Relaxed structures: F-43m InAs(110) on Fm-3m Cs2SnCl6(110)

3 cells of InAs(110) on 1 of Cs2SnCl6(110), with [1-1-2] along [1-10]; the film is strained by −2.4% and −2.4% in the plane and +2.1% along its normal. The learned potential PET-MAD placed the film on the substrate, for up to three pairs of terminations. DFT then relaxed up to 6 Å on each side of the interface, with the rest of the substrate held and the rest of the film rigid, and the same atoms of each slab alone.

The interface (33 As, 30 Cl, 10 Cs, 33 In and 5 Sn atoms), relaxed in r2SCAN+rVV10:
111
Lattice="7.2744 0 0 0 10.2876 0 0 0 57.6" pbc="T T F"
Cl 5.512 0.003 7.269
Cl 1.758 10.284 7.269
Sn 7.272 10.285 8.931
Cl 0.001 2.454 8.996
Cs 3.639 2.467 9.032
Cs 3.639 7.818 9.023
Cl 7.268 7.829 8.989
Cl 1.714 10.283 10.72
Cl 5.558 10.285 10.72
Cl 1.918 5.147 10.877
Cl 5.355 5.141 10.875
Cs 0.002 2.559 12.62
Cl 3.631 2.695 12.63
Sn 3.638 5.145 12.636
Cl 3.639 7.597 12.631
Cs 0.002 7.729 12.62
Cl 1.904 5.144 14.367
Cl 5.371 5.144 14.367
Cl 1.734 0 14.537
Cl 5.541 0 14.537
Sn 0 0 16.27
Cl 0 2.452 16.27
Cs 3.637 2.572 16.27
Cs 3.637 7.716 16.27
Cl 0 7.836 16.27
Cl 1.734 0 18.004
Cl 5.541 0 18.004
Cl 1.904 5.144 18.174
Cl 5.371 5.144 18.174
Cs 7.271 2.571 19.912
Cl 3.636 2.705 19.924
Sn 3.637 5.151 19.911
Cl 3.636 7.6 19.901
Cs 7.267 7.729 19.914
Cl 1.684 0.002 21.722
Cl 1.916 5.163 21.662
Cl 5.367 5.163 21.655
Cl 5.504 0.017 21.829
Sn 0.007 0.021 23.547
Cl 0.017 2.479 23.491
Cs 3.641 7.814 23.512
Cl 7.262 7.853 23.534
Cs 3.68 2.541 23.57
Cl 1.862 0.05 25.104
Cl 5.598 0.066 25.309
As 3.015 1.807 27.834
As 5.384 5.216 27.801
As 0.605 8.549 27.858
In 0.726 0.768 28.48
In 3.116 4.266 28.618
In 5.564 7.682 28.587
In 3.989 1.091 30.192
In 6.39 4.486 30.162
In 1.539 7.937 30.237
As 6.475 1.878 30.288
As 1.575 5.334 30.388
As 4.015 8.769 30.353
As 5.277 5.298 32.444
In 0.367 1.071 32.508
As 2.852 1.869 32.46
In 2.807 4.469 32.541
In 5.222 7.909 32.524
As 0.413 8.752 32.483
In 3.99 1.066 34.687
As 6.455 1.895 34.686
In 6.415 4.495 34.687
As 1.606 5.324 34.686
In 1.565 7.925 34.687
As 4.03 8.753 34.686
In 0.353 1.066 36.884
As 2.818 1.895 36.883
In 2.778 4.495 36.884
As 5.243 5.324 36.883
In 5.203 7.925 36.884
As 0.393 8.753 36.883
In 3.99 1.066 39.081
As 6.455 1.895 39.08
In 6.415 4.495 39.081
As 1.606 5.324 39.08
In 1.565 7.925 39.081
As 4.03 8.753 39.08
In 0.353 1.066 41.278
As 2.818 1.895 41.277
In 2.778 4.495 41.278
As 5.243 5.324 41.277
In 5.203 7.925 41.278
As 0.393 8.753 41.277
In 3.99 1.066 43.475
As 6.455 1.895 43.474
In 6.415 4.495 43.475
As 1.606 5.324 43.474
In 1.565 7.925 43.475
As 4.03 8.753 43.474
In 0.372 1.05 45.634
In 2.797 4.479 45.634
In 5.221 7.908 45.634
As 2.844 1.874 45.694
As 5.269 5.303 45.694
As 0.419 8.732 45.694
As 6.448 1.89 47.825
As 1.599 5.319 47.825
As 4.024 8.749 47.825
In 3.978 1.065 47.95
In 6.403 4.495 47.95
In 1.553 7.924 47.95
In 0.721 0.794 49.585
In 3.146 4.223 49.585
In 5.571 7.652 49.585
As 3.008 1.749 50.331
As 5.433 5.178 50.331
As 0.583 8.607 50.331

The strained slab of F-43m InAs(110) alone (33 As and 33 In atoms), relaxed in r2SCAN+rVV10:
66
Lattice="7.2744 0 0 0 10.2876 0 0 0 35.84" pbc="T T F"
As 3.004 1.769 6.662
As 5.429 5.198 6.662
As 0.579 8.627 6.662
In 0.719 0.812 7.41
In 3.144 4.241 7.41
In 5.569 7.671 7.41
In 3.976 1.079 9.03
In 6.401 4.508 9.03
In 1.551 7.938 9.03
As 6.45 1.903 9.184
As 1.601 5.332 9.184
As 4.026 8.761 9.184
As 2.851 1.883 11.298
As 5.276 5.312 11.298
As 0.427 8.741 11.298
In 0.377 1.06 11.366
In 2.802 4.489 11.366
In 5.227 7.918 11.366
In 3.992 1.078 13.525
As 6.457 1.907 13.524
In 6.417 4.507 13.525
As 1.607 5.336 13.524
In 1.567 7.936 13.525
As 4.032 8.765 13.524
In 0.355 1.078 15.722
As 2.82 1.907 15.722
In 2.78 4.507 15.722
As 5.244 5.336 15.722
In 5.204 7.936 15.722
As 0.395 8.765 15.722
In 3.992 1.078 17.919
As 6.457 1.907 17.918
In 6.417 4.507 17.919
As 1.607 5.336 17.918
In 1.567 7.936 17.919
As 4.032 8.765 17.918
In 0.355 1.078 20.116
As 2.82 1.907 20.115
In 2.78 4.507 20.116
As 5.244 5.336 20.115
In 5.204 7.936 20.116
As 0.395 8.765 20.115
In 3.992 1.078 22.313
As 6.457 1.907 22.312
In 6.417 4.507 22.313
As 1.607 5.336 22.312
In 1.567 7.936 22.313
As 4.032 8.765 22.312
In 0.374 1.062 24.472
As 2.845 1.886 24.532
In 2.798 4.491 24.472
As 5.27 5.315 24.532
In 5.223 7.92 24.472
As 0.421 8.744 24.532
As 6.45 1.902 26.663
As 1.6 5.331 26.663
As 4.025 8.761 26.663
In 3.98 1.077 26.788
In 6.404 4.506 26.788
In 1.555 7.936 26.788
In 0.723 0.806 28.423
In 3.148 4.235 28.423
In 5.573 7.664 28.423
As 3.01 1.761 29.17
As 5.434 5.19 29.17
As 0.585 8.619 29.17
